Relaxed point defects in MgIn2SnAs4 (I-42m)

Each is one defect in a periodic cell, named by the atoms that it adds and removes. Nearby atoms may have rearranged, and its site needn't be the most stable one. Unless it was free, the lattice is the bulk crystal's, which may come from another functional.

Co in place of one Sn atom (As24CoIn12Mg6Sn5, charge -1, atomic moments summing to 1.9 μB), relaxed in r2SCAN+rVV10:
48
Lattice="3.0373 -9.112 -6.0099 3.0373 9.112 -6.0099 9.112 -3.0373 6.0099" pbc="T T T"
In 6.12 -2.989 -8.972
In 9.068 -0.041 -8.964
In 6.047 2.981 -8.953
As 4.556 -4.531 -7.484
As 7.431 -1.351 -7.379
As 4.725 1.346 -7.375
Mg 3.043 -9.105 -5.999
Sn 6.083 -6.084 -6.028
Mg 9.049 -2.971 -6.037
Co 6.069 -0.01 -5.989
Sn 12.151 0.004 -5.995
Mg 3.099 2.963 -6.03
Mg 9.064 2.992 -5.96
Sn 6.072 6.055 -6.002
Mg 3.082 -3.006 -5.948
As 4.668 -1.403 -4.679
As 7.477 1.387 -4.687
As 4.563 -7.592 -4.519
As 7.585 -4.53 -4.543
As 13.669 -4.55 -4.524
As 10.622 -1.528 -4.522
As 4.547 4.536 -4.518
In 6.003 -2.984 -3.063
In 3.09 -0.073 -3.065
In 9.055 0.05 -3.069
In 6.138 2.969 -3.075
In 9.103 -6.064 -3.008
In 12.154 3.024 -2.978
In 9.105 6.064 -2.999
In 12.193 -3.002 -2.949
As 10.637 -10.631 -1.477
As 7.583 -7.582 -1.466
As 4.574 -4.56 -1.478
As 10.644 -4.572 -1.469
As 1.528 -1.504 -1.468
As 7.583 -1.517 -1.506
As 4.56 1.512 -1.517
As 10.634 1.472 -1.472
As 7.553 4.559 -1.476
Sn 9.099 -3.042 -0.015
Mg 6.061 -0.004 -0.027
Sn 9.115 3.038 0.001
As 10.654 -7.596 1.502
As 7.586 -4.581 1.48
As 4.553 -1.507 1.49
As 10.644 -1.534 1.471
As 7.579 1.508 1.47
In 9.131 0.005 3.002

Co in place of one Sn atom (As24CoIn12Mg6Sn5, charge +1), loosely relaxed in r2SCAN+rVV10:
48
Lattice="3.0373 -9.112 -6.0099 3.0373 9.112 -6.0099 9.112 -3.0373 6.0099" pbc="T T T"
In 6.083 -2.996 -8.942
In 9.074 -0.005 -8.928
In 6.087 2.994 -8.949
As 4.556 -4.558 -7.461
As 7.43 -1.358 -7.292
As 4.758 1.343 -7.312
Co 6.065 -0.019 -6.051
Sn 6.077 -6.089 -5.995
Mg 3.118 -2.99 -5.965
Mg 9.115 -3.008 -6.019
Mg 9.022 2.983 -6.015
As 4.792 -1.286 -4.708
As 7.342 1.281 -4.734
As 4.552 -7.622 -4.504
As 13.693 -4.551 -4.54
As 7.617 -4.548 -4.543
As 10.679 -1.532 -4.514
As 4.525 4.57 -4.543
In 6.101 -2.991 -3.059
In 3.069 0.015 -3.079
In 9.057 -0.019 -3.077
In 6.042 2.986 -3.068
In 9.119 -6.082 -2.989
In 12.145 3.029 -3.011
In 9.106 6.068 -3.004
In 12.206 -3.056 -2.926
As 10.645 -10.642 -1.482
As 4.572 -4.506 -1.504
As 1.546 -1.497 -1.534
As 7.566 -1.494 -1.472
As 4.551 1.498 -1.49
As 10.598 1.491 -1.53
As 7.558 4.526 -1.519
As 7.594 -7.584 -1.435
As 10.642 -4.576 -1.44
Sn 9.156 -9.102 0.011
Sn 9.073 -3.063 -0.009
Sn 3.029 -3.017 -0.007
Mg 0.022 -0.001 -0.022
Mg 6.035 -0.004 0.021
Mg 12.165 -0.03 -0.04
Sn 9.102 3.03 0.011
As 10.619 -1.519 1.436
As 10.688 -7.59 1.518
As 7.542 -4.6 1.47
As 4.516 -1.507 1.531
As 7.58 1.502 1.484
In 9.119 0.001 3.009

Co in place of one Sn atom (As24CoIn12Mg6Sn5, charge -3, atomic moments summing to 1.8 μB), relaxed in r2SCAN+rVV10:
48
Lattice="3.0373 -9.112 -6.0099 3.0373 9.112 -6.0099 9.112 -3.0373 6.0099" pbc="T T T"
Mg 6.07 -0.003 -11.973
In 6.194 -2.972 -8.947
In 9.017 -0.119 -8.925
In 5.968 2.948 -8.919
As 4.565 -4.527 -7.489
As 7.42 -1.373 -7.298
As 4.707 1.347 -7.3
Mg 9.035 -2.978 -6.094
Mg 3.114 2.973 -6.095
Sn 6.064 -6.108 -6.019
Mg 3.069 -3.004 -5.961
Sn 12.119 0.002 -5.99
Mg 9.08 3.004 -5.973
Sn 6.082 6.039 -6.008
Co 6.112 0.041 -5.925
As 4.664 -1.418 -4.714
As 7.526 1.442 -4.653
As 7.583 -4.542 -4.554
As 4.55 -7.599 -4.481
As 13.671 -4.554 -4.471
As 10.597 -1.551 -4.538
As 4.545 4.526 -4.534
In 5.965 -2.99 -3.099
In 3.103 -0.109 -3.101
In 9.068 0.061 -3.088
In 6.156 2.987 -3.084
In 9.096 -6.063 -3.012
In 12.155 3.023 -2.985
In 9.097 6.065 -3.01
In 12.218 -2.925 -2.931
As 10.631 -10.635 -1.469
As 7.57 -7.602 -1.492
As 4.563 -4.581 -1.498
As 10.649 -4.554 -1.486
As 1.522 -1.501 -1.459
As 7.582 -1.527 -1.531
As 4.552 1.509 -1.536
As 10.632 1.486 -1.467
As 7.57 4.559 -1.461
Mg 6.069 -0.002 -0.052
Sn 9.114 -3.024 -0.022
Sn 9.139 3.054 0.012
As 10.647 -7.595 1.483
As 7.596 -4.568 1.471
As 4.557 -1.497 1.471
As 10.661 -1.513 1.465
As 7.582 1.505 1.467
In 9.138 0 3.004

Co in place of one Sn atom (As24CoIn12Mg6Sn5, charge -2, atomic moments summing to 2.6 μB), relaxed in r2SCAN+rVV10:
48
Lattice="3.0373 -9.112 -6.0099 3.0373 9.112 -6.0099 9.112 -3.0373 6.0099" pbc="T T T"
Mg 6.074 -0.001 -11.988
In 6.162 -2.99 -8.952
In 9.053 -0.077 -8.942
In 6.009 2.981 -8.938
As 4.564 -4.537 -7.479
As 7.488 -1.419 -7.344
As 4.664 1.412 -7.345
Mg 9.072 -3.004 -6.066
Mg 3.075 2.996 -6.065
Sn 6.074 -6.099 -6.01
Mg 3.082 -2.999 -5.958
Co 6.069 -0.007 -6.021
Sn 12.135 0.002 -5.986
Mg 9.058 2.99 -5.964
Sn 6.077 6.053 -6.003
As 4.665 -1.414 -4.678
As 7.477 1.398 -4.685
As 4.552 -7.6 -4.491
As 13.674 -4.552 -4.488
As 7.59 -4.541 -4.538
As 10.613 -1.543 -4.525
As 4.542 4.535 -4.525
In 5.995 -2.987 -3.075
In 3.097 -0.08 -3.08
In 9.052 0.061 -3.092
In 6.145 2.971 -3.088
In 9.103 -6.066 -3.004
In 12.155 3.028 -2.988
In 9.104 6.065 -3.007
In 12.204 -2.959 -2.937
As 10.632 -10.634 -1.467
As 7.578 -7.591 -1.471
As 4.57 -4.565 -1.484
As 10.65 -4.561 -1.476
As 1.524 -1.499 -1.465
As 7.587 -1.516 -1.516
As 4.556 1.515 -1.519
As 10.62 1.492 -1.48
As 7.574 4.544 -1.477
Sn 9.105 -3.034 -0.019
Mg 6.069 -0.001 -0.038
Sn 9.129 3.048 0.01
As 10.655 -7.589 1.486
As 7.587 -4.575 1.471
As 4.558 -1.497 1.479
As 10.647 -1.523 1.472
As 7.584 1.507 1.474
In 9.133 -0.001 3.008

Co in place of one Sn atom (As24CoIn12Mg6Sn5, atomic moments summing to 1.1 μB), relaxed in r2SCAN+rVV10:
48
Lattice="3.0373 -9.112 -6.0099 3.0373 9.112 -6.0099 9.112 -3.0373 6.0099" pbc="T T T"
In 6.094 -3.001 -8.954
In 9.05 -0.029 -8.907
In 6.074 2.97 -8.918
As 4.55 -4.571 -7.486
As 7.403 -1.391 -7.308
As 4.723 1.315 -7.319
Sn 6.075 -6.109 -6.022
Mg 3.057 -3.054 -5.978
Mg 9.078 -3.004 -6.006
Co 6.083 -0.006 -5.984
Sn 12.162 -0.013 -5.977
Mg 3.082 3.009 -6.043
Mg 9.061 3.022 -5.962
As 4.679 -1.406 -4.765
As 7.438 1.376 -4.703
As 4.554 -7.621 -4.495
As 7.588 -4.564 -4.544
As 13.686 -4.549 -4.527
As 10.641 -1.543 -4.499
As 4.547 4.569 -4.535
In 6.06 -2.966 -3.095
In 3.11 -0.015 -3.123
In 9.076 0.055 -3.084
In 6.119 3.01 -3.082
In 9.094 -6.095 -2.998
In 9.104 6.075 -2.998
In 12.197 -3.043 -2.927
As 10.639 -10.639 -1.471
As 10.623 -4.591 -1.463
As 4.582 -4.516 -1.497
As 1.565 -1.476 -1.525
As 7.576 -1.484 -1.512
As 4.572 1.509 -1.532
As 10.63 1.508 -1.5
As 7.565 4.556 -1.482
As 7.577 -7.591 -1.423
Sn 3.038 -3.016 -0.003
Sn 9.089 -3.036 -0.032
Mg 0.022 -0.003 -0.01
Mg 6.041 -0.003 -0.009
Sn 9.111 3.037 0.015
As 10.636 -1.513 1.431
As 10.66 -7.623 1.538
As 7.579 -4.56 1.475
As 4.525 -1.49 1.528
As 7.576 1.497 1.473
In 9.123 -6.062 3.012
In 9.118 -0.014 2.996

V in place of one In atom (As24In11Mg6Sn6V, charge +2), relaxed in r2SCAN+rVV10:
48
Lattice="3.0373 -9.112 -6.0099 3.0373 9.112 -6.0099 9.112 -3.0373 6.0099" pbc="T T T"
In 6.051 -3.064 -9.021
In 9.139 -0.051 -8.956
As 4.797 1.575 -7.693
As 4.516 -4.546 -7.477
As 7.591 -1.564 -7.483
Mg 3.112 3.003 -6.128
Sn 6.083 -6.012 -6.016
Mg 9.143 -3.06 -6.012
Sn 12.151 -0.06 -6.013
Sn 6.135 -0.021 -5.983
Sn 5.978 6.08 -6.005
Mg 3.051 -9.02 -5.918
Mg 3.032 -3.099 -5.919
As 7.632 -4.563 -4.509
As 13.695 -4.55 -4.535
As 4.536 -1.494 -4.528
As 10.612 -1.528 -4.507
As 7.589 1.566 -4.526
As 4.518 4.504 -4.535
As 4.518 -7.401 -4.316
In 6.111 -3.027 -3.052
V 3.026 -6.062 -3.032
In 9.182 -6.084 -3
In 12.137 -3.064 -3.026
In 3.015 0.031 -3.01
In 9.077 0.006 -3.008
In 6.048 3.04 -2.969
In 12.091 3.086 -2.971
In 9.117 6.05 -3.01
As 4.338 -4.606 -1.689
As 10.671 -10.645 -1.502
As 7.623 -7.575 -1.471
As 1.473 -1.455 -1.463
As 7.564 -1.522 -1.46
As 10.631 1.494 -1.485
As 7.606 4.549 -1.475
As 10.684 -4.576 -1.421
As 4.523 1.51 -1.441
Mg 5.997 -6.067 -0.1
Sn 9.123 -3.034 -0.011
Mg 6.061 0.009 0.008
Sn 9.131 3.032 -0.001
As 7.56 -4.576 1.403
As 4.546 -1.54 1.449
As 10.682 -1.499 1.411
As 7.611 1.503 1.462
As 10.668 -7.749 1.66
In 9.147 -0.01 2.963

V in place of one In atom (As24In11Mg6Sn6V, atomic moments summing to 1.8 μB), relaxed in r2SCAN+rVV10:
48
Lattice="3.0373 -9.112 -6.0099 3.0373 9.112 -6.0099 9.112 -3.0373 6.0099" pbc="T T T"
In 6.068 -3.039 -9.013
In 9.104 -0.005 -9.001
As 4.68 1.588 -7.604
As 4.541 -4.544 -7.475
As 7.598 -1.533 -7.473
Mg 3.085 3.009 -6.073
Mg 3.053 -9.065 -5.952
Sn 6.061 -6.075 -5.997
Mg 3.024 -3.073 -5.955
Mg 9.122 -3.044 -6.009
Sn 6.082 0.021 -6.021
Sn 6.055 6.052 -6.026
As 7.61 -4.556 -4.534
As 13.673 -4.549 -4.531
As 4.554 -1.507 -4.54
As 10.63 -1.529 -4.531
As 7.602 1.543 -4.533
As 4.533 4.537 -4.533
As 4.507 -7.497 -4.418
V 3.035 -6.073 -3.028
In 9.131 -6.077 -3.004
In 6.067 -3.059 -3.02
In 12.165 -3.024 -2.992
In 3.026 -0.003 -3.008
In 9.104 -0.004 -3.015
In 6.065 3.038 -2.996
In 12.151 3.039 -2.996
As 4.433 -4.616 -1.607
As 10.65 -10.64 -1.481
As 7.602 -7.587 -1.467
As 10.663 -4.569 -1.455
As 1.494 -1.49 -1.454
As 7.577 -1.53 -1.48
As 4.544 1.511 -1.466
As 10.635 1.503 -1.476
As 7.596 4.56 -1.474
Mg 6.023 -6.055 -0.07
Sn 9.133 -9.114 0.015
Sn 9.116 -3.043 -0.006
Mg 6.067 -0.005 -0.007
Sn 9.118 3.031 0.001
As 7.576 -4.582 1.446
As 10.656 -1.508 1.449
As 4.547 -1.524 1.463
As 7.591 1.502 1.471
As 10.689 -7.684 1.586
In 6.081 -3.043 2.996
In 9.13 -0.004 2.995

V in place of one In atom (As24In11Mg6Sn6V, charge -2, atomic moments summing to 3 μB), loosely relaxed in r2SCAN+rVV10:
48
Lattice="3.0373 -9.112 -6.0099 3.0373 9.112 -6.0099 9.112 -3.0373 6.0099" pbc="T T T"
In 6.07 -3.046 -9.023
V 6.091 2.98 -8.958
As 4.549 -4.54 -7.475
As 7.601 -1.528 -7.496
As 4.591 1.597 -7.527
Mg 3.044 -9.086 -5.996
Sn 6.051 -6.135 -6.009
Mg 9.12 -3.026 -6.016
Sn 6.037 0.008 -6.043
Mg 3.055 3.013 -6.024
As 7.584 -4.538 -4.566
As 7.628 1.508 -4.573
As 4.417 -7.509 -4.483
As 13.667 -4.54 -4.533
As 4.557 -1.546 -4.539
As 10.653 -1.536 -4.541
As 4.554 4.55 -4.542
In 5.996 -9.053 -3.045
In 9.074 -6.062 -3.019
In 6.058 -3.079 -2.979
In 3.057 -0.017 -3.009
In 9.135 -0.014 -3.023
In 6.103 3.022 -3.043
In 12.162 -3.025 -2.948
As 4.45 -4.623 -1.587
As 10.632 -10.626 -1.461
As 7.559 -7.578 -1.49
As 10.629 -4.598 -1.454
As 1.518 -1.502 -1.455
As 7.604 -1.525 -1.48
As 4.61 1.5 -1.508
As 10.652 1.514 -1.484
As 7.595 4.562 -1.483
Mg 6.033 -6.03 -0.075
Sn 9.148 -9.038 0.035
Sn 9.108 -3.056 0.003
Sn 3.086 -3.042 -0.007
Mg 6.09 -0.008 -0.01
Sn 9.127 3.033 -0.007
Mg 12.118 -6.129 0.057
As 7.566 -4.576 1.474
As 4.556 -1.458 1.505
As 10.634 -1.517 1.481
As 7.584 1.523 1.474
As 10.769 -7.699 1.622
In 9.172 -6.095 2.973
In 6.079 -3.008 3.004
In 9.111 0.004 3.016

V in place of one In atom (As24In11Mg6Sn6V, charge -4, atomic moments summing to 1.8 μB), relaxed in r2SCAN+rVV10:
48
Lattice="3.0373 -9.112 -6.0099 3.0373 9.112 -6.0099 9.112 -3.0373 6.0099" pbc="T T T"
In 6.06 -3.072 -8.991
V 6.021 3.044 -8.707
As 4.538 -4.555 -7.463
As 7.622 -1.538 -7.512
As 4.519 1.545 -7.422
Sn 5.902 -6.364 -5.969
Mg 3.014 -3.12 -5.951
Mg 9.116 -3.033 -5.991
Mg 15.119 -3.005 -6.03
Sn 6.088 -0.011 -6.034
Mg 3.031 3.047 -5.969
As 7.511 -4.573 -4.666
As 7.762 1.486 -4.656
As 13.668 -4.58 -4.558
As 4.586 -1.576 -4.569
As 10.712 -1.554 -4.553
As 4.595 4.566 -4.539
As 3.966 -7.526 -4.288
In 5.828 -8.964 -3.152
In 8.997 -6.034 -3.08
In 6.212 2.984 -3.132
In 6.097 -3.105 -3.017
In 9.18 -0.065 -3.035
In 3.158 0.019 -3.034
In 12.161 -3.072 -2.948
As 7.519 -7.634 -1.654
As 4.738 1.525 -1.6
As 10.596 -10.604 -1.48
As 10.609 -4.664 -1.454
As 4.562 -4.606 -1.489
As 7.618 -1.537 -1.473
As 10.67 1.527 -1.496
As 7.595 4.586 -1.518
As 1.568 -1.403 -1.436
Mg 6.188 -6.07 -0.136
Mg 6.08 -0.009 -0.06
Sn 9.131 -3.077 -0.004
Sn 3.093 -3.018 -0.034
Sn 9.098 3.018 -0.03
Sn 9.208 -8.891 0.078
As 7.548 1.522 1.45
As 7.597 -4.585 1.495
As 10.627 -1.514 1.499
As 4.493 -1.403 1.482
As 10.937 -7.605 1.833
In 9.231 -6.035 3.021
In 6.068 -2.954 2.965
In 9.087 0.024 3.027

V in place of one In atom (As24In11Mg6Sn6V, charge -3, atomic moments summing to 3.5 μB), loosely relaxed in r2SCAN+rVV10:
48
Lattice="3.0373 -9.112 -6.0099 3.0373 9.112 -6.0099 9.112 -3.0373 6.0099" pbc="T T T"
In 6.102 -3.037 -9.015
V 6 3.064 -8.995
As 4.555 -4.527 -7.483
As 7.639 -1.52 -7.504
As 4.621 1.637 -7.545
Mg 3.038 -9.084 -5.98
Sn 6.032 -6.149 -6.006
Mg 9.113 -3.032 -6.015
Sn 6.023 -0.012 -6.037
Mg 3.073 3.013 -6.03
As 7.567 -4.539 -4.565
As 7.637 1.485 -4.555
As 4.361 -7.471 -4.463
As 13.674 -4.545 -4.52
As 4.552 -1.586 -4.492
As 10.653 -1.547 -4.549
As 4.561 4.543 -4.543
In 5.977 -9.028 -3.09
In 9.067 -6.053 -3.019
In 12.191 -2.991 -2.95
In 3.057 -0.036 -2.991
In 9.145 -0.032 -3.011
In 6.116 3.018 -3.044
In 6.015 -3.143 -2.934
As 10.63 -10.633 -1.461
As 7.527 -7.561 -1.514
As 4.467 -4.729 -1.522
As 10.634 -4.568 -1.475
As 7.597 -1.548 -1.481
As 4.617 1.495 -1.507
As 10.682 1.501 -1.49
As 7.589 4.575 -1.482
As 1.507 -1.503 -1.433
Sn 9.118 -9.034 0.003
Mg 6.064 -6.05 -0.008
Mg 12.133 -6.088 0.02
Sn 3.106 -3.068 -0.027
Sn 9.118 -3.049 0.012
Mg 6.098 -0.017 -0.016
Sn 9.133 3.025 -0.014
As 10.746 -7.643 1.52
As 7.587 -4.565 1.497
As 4.559 -1.46 1.484
As 10.654 -1.51 1.49
As 7.574 1.515 1.481
In 9.197 -6.096 2.969
In 6.068 -3 2.998
In 9.109 0.005 3.023

V in place of one In atom (As24In11Mg6Sn6V, charge -1, atomic moments summing to 2.4 μB), loosely relaxed in r2SCAN+rVV10:
48
Lattice="3.0373 -9.112 -6.0099 3.0373 9.112 -6.0099 9.112 -3.0373 6.0099" pbc="T T T"
In 6.07 -3.052 -9.025
In 9.035 0.039 -9.046
V 6.075 3.052 -8.918
As 4.618 1.526 -7.609
As 4.553 -4.551 -7.476
As 7.596 -1.536 -7.489
Mg 3.084 2.997 -6.082
Mg 3.038 -9.061 -5.965
Sn 6.042 -6.114 -5.977
Mg 9.12 -3.039 -6.018
Sn 6.057 0.005 -6.037
Mg 3.024 -3.096 -5.945
As 7.609 1.528 -4.56
As 4.549 4.542 -4.558
As 7.606 -4.553 -4.55
As 13.666 -4.553 -4.535
As 4.563 -1.53 -4.533
As 10.635 -1.543 -4.535
As 4.411 -7.472 -4.423
In 9.089 -6.089 -3.006
In 12.124 -3.071 -2.974
In 6.117 -3.03 -3
In 3.046 -0.009 -3.006
In 9.134 0.008 -3.029
In 6.078 3.033 -3.02
As 4.507 -4.553 -1.588
As 10.63 -10.628 -1.474
As 7.561 -7.602 -1.484
As 1.497 -1.481 -1.453
As 7.618 -1.494 -1.47
As 4.566 1.516 -1.478
As 10.657 1.521 -1.49
As 7.598 4.557 -1.483
As 10.628 -4.616 -1.44
Mg 6.04 -6.04 -0.073
Sn 9.13 -9.073 0.032
Sn 3.051 -3.037 -0.027
Sn 9.12 -3.047 0.001
Mg 6.069 -0.005 -0.004
Sn 9.121 3.024 -0.007
As 7.583 -4.576 1.463
As 4.535 -1.495 1.482
As 10.661 -1.51 1.459
As 7.588 1.506 1.475
As 10.745 -7.711 1.606
In 9.165 -6.085 2.979
In 6.079 -3.026 2.995
In 9.125 -0.007 3.006

V in place of one In atom (As24In11Mg6Sn6V, charge +1, atomic moments summing to 1.1 μB), relaxed in r2SCAN+rVV10:
48
Lattice="3.0373 -9.112 -6.0099 3.0373 9.112 -6.0099 9.112 -3.0373 6.0099" pbc="T T T"
In 6.055 -3.048 -9.019
In 9.11 -0.038 -8.988
As 4.721 1.599 -7.612
As 4.532 -4.54 -7.471
As 7.598 -1.556 -7.479
Mg 3.082 3.016 -6.091
Sn 6.088 -6.042 -6.015
Mg 9.135 -3.059 -6.014
Sn 6.104 -0.008 -6.011
Sn 12.149 -0.029 -6.008
Sn 6.012 6.066 -6.034
Mg 3.049 -9.024 -5.926
Mg 3.027 -3.102 -5.914
As 7.629 -4.557 -4.518
As 13.685 -4.541 -4.534
As 4.549 -1.51 -4.527
As 10.617 -1.537 -4.518
As 7.598 1.546 -4.542
As 4.524 4.53 -4.538
As 4.531 -7.416 -4.375
V 3.023 -6.083 -3.028
In 9.166 -6.079 -3.002
In 6.094 -3.052 -3.032
In 12.152 -3.04 -3.003
In 3.026 0.014 -3.008
In 9.087 -0.004 -3.015
In 6.062 3.038 -3.001
In 12.123 3.075 -2.981
As 4.385 -4.628 -1.636
As 10.652 -10.639 -1.492
As 7.61 -7.587 -1.487
As 1.476 -1.453 -1.453
As 7.571 -1.53 -1.465
As 4.549 1.514 -1.464
As 10.63 1.502 -1.49
As 7.6 4.551 -1.483
As 10.683 -4.577 -1.424
Mg 6.017 -6.07 -0.093
Sn 9.124 -3.038 -0.002
Mg 6.068 0.007 0.003
Sn 9.128 3.036 -0.004
As 7.567 -4.58 1.421
As 4.542 -1.533 1.445
As 10.667 -1.503 1.44
As 7.61 1.505 1.468
As 10.657 -7.745 1.633
In 6.076 -3.052 2.993
In 9.14 -0.005 2.988
